Relaxed structures: Pm-3m ScAl3(100) on C2/m Lu2Si2O7(110)

6 cells of ScAl3(100) on 4 of Lu2Si2O7(110), with [01-2] along [001]; the film is strained by +4.1% and −1.3% in the plane and −0.8% along its normal. The learned potential PET-MAD placed the film on the substrate, for up to three pairs of terminations. DFT then relaxed up to 6 Å on each side of the interface, with the rest of the substrate held and the rest of the film rigid, and the same atoms of each slab alone.

The interface (54 Al, 32 Lu, 112 O, 18 Sc and 32 Si atoms), relaxed in r2SCAN+rVV10:
248
Lattice="-9.3987 0 0 -3.2907 -10.9192 0 0 0 46.08" pbc="T T F"
O -8.382 -8.24 6.94
O -3.683 -8.24 6.94
O -9.086 -2.78 6.94
O -4.387 -2.78 6.94
O -9.932 -10.554 7.195
O -5.233 -10.554 7.195
O -10.637 -5.094 7.195
O -5.937 -5.094 7.195
Lu -6.888 -6.922 7.597
Lu -2.188 -6.922 7.597
Lu -7.592 -1.463 7.597
Lu -2.893 -1.463 7.597
Si -9.225 -9.268 7.854
Si -4.526 -9.268 7.854
Si -9.929 -3.809 7.854
Si -5.23 -3.809 7.854
O -10.343 -8.287 8.615
O -5.644 -8.287 8.615
O -6.348 -2.828 8.615
O -1.648 -2.828 8.615
O -8.268 -9.795 9.105
O -3.568 -9.795 9.105
O -8.972 -4.335 9.105
O -4.272 -4.335 9.105
O -7.577 -6.572 9.546
O -2.878 -6.572 9.546
O -8.282 -1.112 9.546
O -3.582 -1.112 9.546
Si -12.449 -10.835 10.238
Si -7.75 -10.835 10.238
Si -8.454 -5.375 10.238
Si -3.755 -5.375 10.238
Lu -10.831 -7.928 10.706
Lu -6.132 -7.928 10.706
Lu -6.837 -2.468 10.706
Lu -2.137 -2.468 10.706
O -9.697 -6.052 11.031
O -4.997 -6.052 11.031
O -5.702 -0.593 11.031
O -1.002 -0.593 11.031
O -11.541 -9.92 11.234
O -6.842 -9.92 11.234
O -7.546 -4.461 11.234
O -2.847 -4.461 11.234
O -9.408 -8.656 12.316
O -4.709 -8.656 12.316
O -7.274 -6.996 12.335
O -2.574 -6.996 12.335
O -10.113 -3.196 12.316
O -5.413 -3.196 12.316
O -7.978 -1.536 12.335
O -3.279 -1.536 12.335
Lu -10.103 -10.664 12.752
Lu -5.404 -10.664 12.752
Lu -10.807 -5.204 12.752
Lu -6.108 -5.204 12.752
Si -8.481 -7.646 13.201
Si -3.782 -7.646 13.201
Si -9.185 -2.186 13.201
Si -4.486 -2.186 13.201
O -9.408 -6.513 13.923
O -4.709 -6.513 13.923
O -5.413 -1.054 13.923
O -0.714 -1.054 13.923
O -7.753 -8.517 14.363
O -3.054 -8.517 14.363
O -8.458 -3.057 14.363
O -3.758 -3.057 14.363
O -10.798 -10.521 14.803
O -6.098 -10.521 14.803
O -6.803 -5.061 14.803
O -2.103 -5.061 14.803
Si -11.725 -9.388 15.524
Si -7.026 -9.388 15.524
Si -7.73 -3.929 15.524
Si -3.031 -3.929 15.524
Lu -10.103 -6.37 15.973
Lu -5.404 -6.37 15.973
Lu -6.108 -0.91 15.973
Lu -1.409 -0.91 15.973
O -8.233 -10.038 16.391
O -3.534 -10.038 16.391
O -10.798 -8.378 16.41
O -6.098 -8.378 16.41
O -8.938 -4.578 16.391
O -4.238 -4.578 16.391
O -6.803 -2.919 16.41
O -2.103 -2.919 16.41
O -8.704 -7.127 17.557
O -4.005 -7.127 17.557
O -6.569 -5.467 17.576
O -1.87 -5.467 17.576
O -9.408 -1.667 17.557
O -4.709 -1.667 17.557
O -7.274 -0.008 17.576
O -2.574 -0.008 17.576
Lu -9.399 -9.135 17.994
Lu -4.699 -9.135 17.994
Lu -10.103 -3.676 17.994
Lu -5.404 -3.676 17.994
Si -7.777 -6.117 18.442
Si -3.078 -6.117 18.442
Si -8.481 -0.657 18.442
Si -3.782 -0.657 18.442
O -8 -10.444 19.164
O -3.3 -10.444 19.164
O -8.704 -4.984 19.164
O -4.005 -4.984 19.164
O -7.049 -6.988 19.604
O -2.35 -6.988 19.604
O -7.753 -1.529 19.604
O -3.054 -1.529 19.604
O -10.093 -8.992 20.044
O -5.394 -8.992 20.044
O -6.098 -3.532 20.044
O -1.399 -3.532 20.044
Si -11.021 -7.86 20.766
Si -6.321 -7.86 20.766
Si -7.026 -2.4 20.766
Si -2.326 -2.4 20.766
Lu -8.694 -10.301 21.214
Lu -3.995 -10.301 21.214
Lu -9.399 -4.841 21.214
Lu -4.699 -4.841 21.214
O -7.529 -8.509 21.632
O -2.829 -8.509 21.632
O -8.233 -3.05 21.632
O -3.534 -3.05 21.632
O -10.093 -6.85 21.651
O -5.394 -6.85 21.651
O -6.098 -1.39 21.651
O -1.399 -1.39 21.651
O -3.285 -5.597 22.536
O -8.653 -0.132 22.583
O -7.999 -5.58 22.808
O -9.804 -9.426 22.892
O -10.509 -3.968 22.879
O -5.807 -4.007 22.919
O -4.01 -0.109 22.868
O -5.074 -9.466 22.989
Lu -3.896 -7.585 23.236
Lu -9.326 -2.111 23.168
Lu -8.687 -7.586 23.261
Lu -4.702 -2.156 23.256
Si -11.008 -10.225 23.628
Si -2.375 -4.717 23.556
Si -7.051 -4.643 23.747
Si -6.378 -10.036 23.793
O -7.193 -8.764 24.421
O -1.897 -6.059 24.396
O -3.253 -3.629 24.405
O -7.886 -3.421 24.427
O -7.082 -0.581 24.45
O -11.881 -9.148 24.503
O -6.458 -5.652 24.908
O -9.745 -1.459 25.147
O -2.601 -0.089 25.057
O -4.373 -7.216 25.355
O -9.236 -7.142 25.399
O -5.147 -1.987 25.409
Si -10.395 -6.046 25.775
Si -6.213 -0.804 25.835
O -10.006 -4.529 26.006
Si -1.48 -0.721 26.039
Si -5.489 -6.254 26.066
O -8.828 -10.344 26.172
Lu -8.711 -2.972 26.315
Lu -7.994 -8.535 26.463
Lu -3.027 -8.539 26.459
Lu -3.746 -3.224 26.457
O -2.029 -6.579 26.927
O -4.113 -10.482 26.985
O -4.887 -5.012 26.953
O -1.98 -2.001 26.972
O -7.291 -1.325 26.953
O -6.3 -7.245 27.072
Al -2.146 -5.825 28.713
Al -5.444 -4.537 28.795
Al -1.639 -2.738 28.807
Al -7.339 -1.011 28.798
Al -4.035 -10.778 28.884
Al -6.19 -7.481 28.933
Al -7.097 -10.129 29.04
Al -10.025 -9.121 28.975
Al -8.147 -3.945 29.022
Al -4.617 -1.862 29.021
Al -8.935 -6.584 29.105
Al -3.286 -8.252 29.314
Al -4.303 -6.444 30.931
Sc -3.414 -3.78 30.867
Al -6.352 -2.841 30.943
Sc -9.224 -1.898 30.88
Al -2.7 -1.01 30.876
Al -11.687 -10.076 31.048
Al -8.036 -8.329 31.018
Sc -7.08 -5.617 31.025
Al -9.953 -4.666 30.97
Sc -5.184 -9.207 31.079
Sc -5.606 -0.099 31.05
Sc -10.843 -7.342 31.161
Al -2.482 -5.529 33.038
Al -5.3 -4.632 33.002
Al -8.187 -3.742 33.018
Al -1.644 -2.828 32.973
Al -4.486 -1.935 33.006
Al -7.381 -1.045 33.016
Al -0.846 -0.126 33.014
Al -6.986 -10.139 33.053
Al -9.841 -9.207 33.076
Al -3.301 -8.302 33.074
Al -6.145 -7.385 33.051
Al -8.991 -6.447 33.061
Al -11.675 -10.111 35.069
Sc -5.134 -9.201 35.066
Al -7.993 -8.291 35.069
Sc -10.851 -7.381 35.066
Al -4.312 -6.472 35.069
Sc -7.17 -5.561 35.066
Al -10.029 -4.652 35.069
Sc -3.488 -3.741 35.066
Al -6.348 -2.832 35.069
Sc -9.206 -1.922 35.066
Al -2.666 -1.012 35.069
Sc -5.524 -0.102 35.066
Al -6.976 -10.103 37.123
Al -9.833 -9.196 37.123
Al -3.295 -8.283 37.123
Al -6.152 -7.376 37.123
Al -9.012 -6.463 37.123
Al -2.47 -5.557 37.123
Al -5.331 -4.643 37.123
Al -8.188 -3.737 37.123
Al -1.649 -2.824 37.123
Al -4.506 -1.917 37.123
Al -7.367 -1.004 37.123
Al -0.825 -0.097 37.123
Al -11.674 -10.105 39.129
Sc -5.136 -9.196 39.115
Al -7.992 -8.285 39.129
Sc -10.853 -7.376 39.115
Al -4.311 -6.465 39.129
Sc -7.172 -5.556 39.115
Al -10.028 -4.645 39.129
Sc -3.49 -3.737 39.115
Al -6.347 -2.825 39.129
Sc -9.208 -1.917 39.115
Al -2.665 -1.005 39.129
Sc -5.527 -0.097 39.115

The strained slab of Pm-3m ScAl3(100) alone (54 Al and 18 Sc atoms), relaxed in r2SCAN+rVV10:
72
Lattice="-9.3987 0 0 -3.2907 -10.9192 0 0 0 24" pbc="T T F"
Al -6.944 -10.114 6.914
Al -9.802 -9.207 6.919
Al -3.263 -8.294 6.914
Al -6.12 -7.387 6.919
Al -8.98 -6.474 6.914
Al -2.439 -5.567 6.919
Al -5.299 -4.654 6.914
Al -8.156 -3.748 6.919
Al -1.617 -2.834 6.914
Al -4.475 -1.928 6.919
Al -7.335 -1.014 6.914
Al -0.794 -0.108 6.919
Al -11.644 -10.118 8.924
Al -7.963 -8.299 8.924
Al -4.281 -6.479 8.924
Al -9.999 -4.659 8.924
Al -6.317 -2.839 8.924
Al -2.636 -1.019 8.924
Sc -5.103 -9.209 8.992
Sc -10.821 -7.389 8.992
Sc -7.139 -5.569 8.992
Sc -3.458 -3.749 8.992
Sc -9.175 -1.929 8.992
Sc -5.494 -0.109 8.992
Al -6.944 -10.116 11.001
Al -9.802 -9.21 10.999
Al -3.263 -8.296 11.001
Al -6.121 -7.39 10.999
Al -8.98 -6.476 11.001
Al -2.439 -5.57 10.999
Al -5.299 -4.656 11.001
Al -8.157 -3.75 10.999
Al -1.617 -2.836 11.001
Al -4.475 -1.93 10.999
Al -7.335 -1.016 11.001
Al -0.794 -0.11 10.999
Al -11.641 -10.118 13.026
Sc -5.101 -9.208 13.023
Al -7.96 -8.299 13.026
Sc -10.818 -7.388 13.023
Al -4.279 -6.479 13.026
Sc -7.137 -5.569 13.023
Al -9.996 -4.659 13.026
Sc -3.455 -3.749 13.023
Al -6.315 -2.839 13.026
Sc -9.173 -1.929 13.023
Al -2.633 -1.019 13.026
Sc -5.491 -0.109 13.023
Al -6.943 -10.11 15.08
Al -9.8 -9.203 15.08
Al -3.262 -8.29 15.08
Al -6.119 -7.384 15.08
Al -8.979 -6.47 15.08
Al -2.437 -5.564 15.08
Al -5.298 -4.651 15.08
Al -8.155 -3.744 15.08
Al -1.616 -2.831 15.08
Al -4.473 -1.924 15.08
Al -7.334 -1.011 15.08
Al -0.792 -0.104 15.08
Al -11.64 -10.112 17.086
Sc -5.103 -9.203 17.072
Al -7.959 -8.292 17.086
Sc -10.82 -7.383 17.072
Al -4.278 -6.472 17.086
Sc -7.139 -5.564 17.072
Al -9.995 -4.652 17.086
Sc -3.457 -3.744 17.072
Al -6.314 -2.832 17.086
Sc -9.175 -1.924 17.072
Al -2.632 -1.013 17.086
Sc -5.493 -0.104 17.072

The interface (54 Al, 32 Lu, 112 O, 18 Sc and 32 Si atoms), relaxed in r2SCAN+rVV10:
248
Lattice="-9.3987 0 0 -3.2907 -10.9192 0 0 0 46.08" pbc="T T F"
O -8.382 -8.24 6.871
O -3.683 -8.24 6.871
O -9.086 -2.78 6.871
O -4.387 -2.78 6.871
O -9.932 -10.554 7.127
O -5.233 -10.554 7.127
O -10.637 -5.094 7.127
O -5.937 -5.094 7.127
Lu -6.888 -6.922 7.528
Lu -2.188 -6.922 7.528
Lu -7.592 -1.463 7.528
Lu -2.893 -1.463 7.528
Si -9.225 -9.268 7.785
Si -4.526 -9.268 7.785
Si -9.929 -3.809 7.785
Si -5.23 -3.809 7.785
O -10.343 -8.287 8.546
O -5.644 -8.287 8.546
O -6.348 -2.828 8.546
O -1.648 -2.828 8.546
O -8.268 -9.795 9.036
O -3.568 -9.795 9.036
O -8.972 -4.335 9.036
O -4.272 -4.335 9.036
O -7.577 -6.572 9.477
O -2.878 -6.572 9.477
O -8.282 -1.112 9.477
O -3.582 -1.112 9.477
Si -12.449 -10.835 10.169
Si -7.75 -10.835 10.169
Si -8.454 -5.375 10.169
Si -3.755 -5.375 10.169
Lu -10.831 -7.928 10.637
Lu -6.132 -7.928 10.637
Lu -6.837 -2.468 10.637
Lu -2.137 -2.468 10.637
O -9.697 -6.052 10.963
O -4.997 -6.052 10.963
O -5.702 -0.593 10.963
O -1.002 -0.593 10.963
O -11.541 -9.92 11.166
O -6.842 -9.92 11.166
O -7.546 -4.461 11.166
O -2.847 -4.461 11.166
O -9.408 -8.656 12.247
O -4.709 -8.656 12.247
O -10.113 -3.196 12.247
O -5.413 -3.196 12.247
O -7.274 -6.996 12.266
O -2.574 -6.996 12.266
O -7.978 -1.536 12.266
O -3.279 -1.536 12.266
Lu -10.103 -10.664 12.683
Lu -5.404 -10.664 12.683
Lu -10.807 -5.204 12.683
Lu -6.108 -5.204 12.683
Si -8.481 -7.646 13.132
Si -3.782 -7.646 13.132
Si -9.185 -2.186 13.132
Si -4.486 -2.186 13.132
O -9.408 -6.513 13.854
O -4.709 -6.513 13.854
O -5.413 -1.054 13.854
O -0.714 -1.054 13.854
O -7.753 -8.517 14.294
O -3.054 -8.517 14.294
O -8.458 -3.057 14.294
O -3.758 -3.057 14.294
O -10.798 -10.521 14.734
O -6.098 -10.521 14.734
O -6.803 -5.061 14.734
O -2.103 -5.061 14.734
Si -11.725 -9.388 15.456
Si -7.026 -9.388 15.456
Si -7.73 -3.929 15.456
Si -3.031 -3.929 15.456
Lu -10.103 -6.37 15.904
Lu -5.404 -6.37 15.904
Lu -6.108 -0.91 15.904
Lu -1.409 -0.91 15.904
O -8.233 -10.038 16.322
O -3.534 -10.038 16.322
O -10.798 -8.378 16.341
O -6.098 -8.378 16.341
O -8.938 -4.578 16.322
O -4.238 -4.578 16.322
O -6.803 -2.919 16.341
O -2.103 -2.919 16.341
O -8.704 -7.127 17.488
O -4.005 -7.127 17.488
O -6.569 -5.467 17.507
O -1.87 -5.467 17.507
O -9.408 -1.667 17.488
O -4.709 -1.667 17.488
O -7.274 -0.008 17.507
O -2.574 -0.008 17.507
Lu -9.399 -9.135 17.925
Lu -4.699 -9.135 17.925
Lu -10.103 -3.676 17.925
Lu -5.404 -3.676 17.925
Si -7.777 -6.117 18.373
Si -3.078 -6.117 18.373
Si -8.481 -0.657 18.373
Si -3.782 -0.657 18.373
O -8 -10.444 19.095
O -3.3 -10.444 19.095
O -8.704 -4.984 19.095
O -4.005 -4.984 19.095
O -7.049 -6.988 19.535
O -2.35 -6.988 19.535
O -7.753 -1.529 19.535
O -3.054 -1.529 19.535
O -10.093 -8.992 19.975
O -5.394 -8.992 19.975
O -6.098 -3.532 19.975
O -1.399 -3.532 19.975
Si -11.021 -7.86 20.697
Si -6.321 -7.86 20.697
Si -7.026 -2.4 20.697
Si -2.326 -2.4 20.697
Lu -8.694 -10.301 21.145
Lu -3.995 -10.301 21.145
Lu -9.399 -4.841 21.145
Lu -4.699 -4.841 21.145
O -7.529 -8.509 21.563
O -2.829 -8.509 21.563
O -10.093 -6.85 21.582
O -5.394 -6.85 21.582
O -8.233 -3.05 21.563
O -3.534 -3.05 21.563
O -6.098 -1.39 21.582
O -1.399 -1.39 21.582
O -8.641 -0.124 22.532
O -3.997 -0.145 22.587
O -8 -5.577 22.685
O -3.276 -5.632 22.676
O -9.845 -9.359 22.772
O -10.498 -3.987 22.842
O -5.861 -3.913 22.771
O -5.085 -9.513 22.906
Lu -8.653 -7.603 23.149
Lu -9.346 -2.088 23.108
Lu -3.991 -7.618 23.198
Lu -4.655 -2.139 23.162
Si -11.043 -10.132 23.55
Si -6.362 -10.224 23.62
Si -2.341 -4.684 23.62
Si -7.088 -4.58 23.606
O -3.222 -3.509 24.311
O -11.989 -9.083 24.393
O -7.218 -9.058 24.374
O -8.011 -3.452 24.359
O -6.958 -0.357 24.414
O -2.602 -0.574 24.602
O -6.388 -5.55 24.687
O -1.789 -5.677 24.8
O -9.525 -1.269 25.095
O -9.283 -7.457 25.216
O -4.598 -7.231 25.342
O -5.072 -1.907 25.283
Si -6.228 -0.864 25.767
Si -1.498 -0.778 25.819
Si -10.291 -6.39 25.974
Si -5.625 -6.102 26.014
Lu -7.945 -8.667 26.338
Lu -8.775 -3.06 26.324
Lu -3.654 -3.126 26.346
Lu -3.456 -8.719 26.355
O -8.945 -10.538 26.616
O -4.912 -10.29 26.619
O -9.348 -5.261 26.682
O -1.684 -2.162 26.725
O -4.837 -4.868 26.761
O -7.232 -1.627 26.772
O -11.295 -7.304 26.889
O -6.825 -6.808 26.873
Sc -8.14 -5.976 28.503
Sc -6.518 -0.55 28.624
Sc -5.887 -9.873 28.934
Sc -11.631 -7.779 29.011
Sc -4.58 -4.408 29.003
Sc -1.031 -2.335 29.027
Al -12.492 -10.529 29.165
Al -8.778 -8.74 29.232
Al -5.113 -7.19 29.181
Al -1.728 -5.005 29.23
Al -7.499 -3.324 29.172
Al -3.821 -1.62 29.174
Al -7.955 -10.643 30.999
Al -10.691 -9.713 31.028
Al -7.024 -7.906 31.031
Al -9.863 -6.915 31.015
Al -6.409 -5.212 30.981
Al -9.21 -4.231 31.047
Al -5.599 -2.427 31.011
Al -8.324 -1.492 31.007
Al -4.179 -8.836 31.086
Al -3.437 -6.087 31.096
Al -2.714 -3.325 31.103
Al -1.808 -0.607 31.084
Al -3.219 -10.609 33.133
Sc -6.089 -9.737 33.112
Al -8.93 -8.799 33.1
Sc -11.768 -7.886 33.106
Al -5.272 -7.003 33.122
Sc -8.128 -6.071 33.128
Al -1.604 -5.143 33.124
Sc -4.517 -4.263 33.096
Al -7.351 -3.337 33.098
Sc -0.794 -2.403 33.106
Al -3.666 -1.534 33.135
Sc -6.492 -0.608 33.122
Al -7.944 -10.618 35.152
Al -10.803 -9.712 35.154
Al -4.262 -8.798 35.152
Al -7.121 -7.892 35.154
Al -9.98 -6.978 35.152
Al -3.44 -6.072 35.154
Al -6.298 -5.159 35.152
Al -9.158 -4.253 35.154
Al -2.617 -3.339 35.152
Al -5.476 -2.433 35.154
Al -8.334 -1.519 35.152
Al -1.795 -0.613 35.154
Al -3.246 -10.621 37.228
Sc -6.104 -9.712 37.161
Al -8.963 -8.801 37.228
Sc -2.423 -7.892 37.161
Al -5.282 -6.981 37.228
Sc -8.141 -6.072 37.161
Al -1.6 -5.161 37.228
Sc -4.459 -4.252 37.161
Al -7.318 -3.341 37.228
Sc -0.778 -2.432 37.161
Al -3.636 -1.522 37.228
Sc -6.495 -0.612 37.161
Al -7.946 -10.617 39.237
Al -10.802 -9.71 39.233
Al -4.264 -8.797 39.237
Al -7.121 -7.89 39.233
Al -9.982 -6.977 39.237
Al -3.44 -6.071 39.233
Al -6.301 -5.157 39.237
Al -9.157 -4.251 39.233
Al -2.619 -3.337 39.237
Al -5.476 -2.431 39.233
Al -8.336 -1.517 39.237
Al -1.794 -0.611 39.233

The strained slab of Pm-3m ScAl3(100) alone (54 Al and 18 Sc atoms), relaxed in r2SCAN+rVV10:
72
Lattice="-9.3987 0 0 -3.2907 -10.9192 0 0 0 24" pbc="T T F"
Sc -6.103 -9.702 6.878
Sc -2.422 -7.882 6.878
Sc -8.139 -6.062 6.878
Sc -4.458 -4.242 6.878
Sc -0.776 -2.423 6.878
Sc -6.494 -0.603 6.878
Al -3.245 -10.612 6.962
Al -8.962 -8.792 6.962
Al -5.281 -6.972 6.962
Al -1.599 -5.152 6.962
Al -7.317 -3.332 6.962
Al -3.635 -1.512 6.962
Al -7.944 -10.612 8.896
Al -10.802 -9.702 8.9
Al -4.262 -8.792 8.896
Al -7.121 -7.882 8.9
Al -9.98 -6.972 8.896
Al -3.439 -6.063 8.9
Al -6.298 -5.152 8.896
Al -9.157 -4.243 8.9
Al -2.617 -3.332 8.896
Al -5.475 -2.423 8.9
Al -8.334 -1.512 8.896
Al -1.794 -0.603 8.9
Al -3.244 -10.612 10.971
Sc -6.103 -9.703 10.954
Al -8.962 -8.793 10.971
Sc -2.421 -7.883 10.954
Al -5.28 -6.973 10.971
Sc -8.139 -6.063 10.954
Al -1.599 -5.153 10.971
Sc -4.457 -4.243 10.954
Al -7.316 -3.333 10.971
Sc -0.776 -2.423 10.954
Al -3.635 -1.513 10.971
Sc -6.493 -0.604 10.954
Al -7.943 -10.611 12.998
Al -10.802 -9.705 13
Al -4.262 -8.791 12.998
Al -7.121 -7.885 13
Al -9.979 -6.971 12.998
Al -3.44 -6.065 13
Al -6.298 -5.151 12.998
Al -9.157 -4.245 13
Al -2.616 -3.331 12.998
Al -5.476 -2.425 13
Al -8.334 -1.511 12.998
Al -1.794 -0.605 13
Sc -6.104 -9.704 15.007
Sc -2.423 -7.884 15.007
Sc -8.14 -6.064 15.007
Sc -4.459 -4.245 15.007
Sc -0.777 -2.425 15.007
Sc -6.495 -0.605 15.007
Al -3.245 -10.614 15.074
Al -8.963 -8.794 15.074
Al -5.281 -6.974 15.074
Al -1.6 -5.154 15.074
Al -7.317 -3.334 15.074
Al -3.636 -1.514 15.074
Al -7.945 -10.609 17.084
Al -10.802 -9.703 17.08
Al -4.264 -8.789 17.084
Al -7.12 -7.883 17.08
Al -9.981 -6.969 17.084
Al -3.439 -6.063 17.08
Al -6.3 -5.149 17.084
Al -9.156 -4.243 17.08
Al -2.619 -3.33 17.084
Al -5.475 -2.423 17.08
Al -8.336 -1.51 17.084
Al -1.794 -0.603 17.08
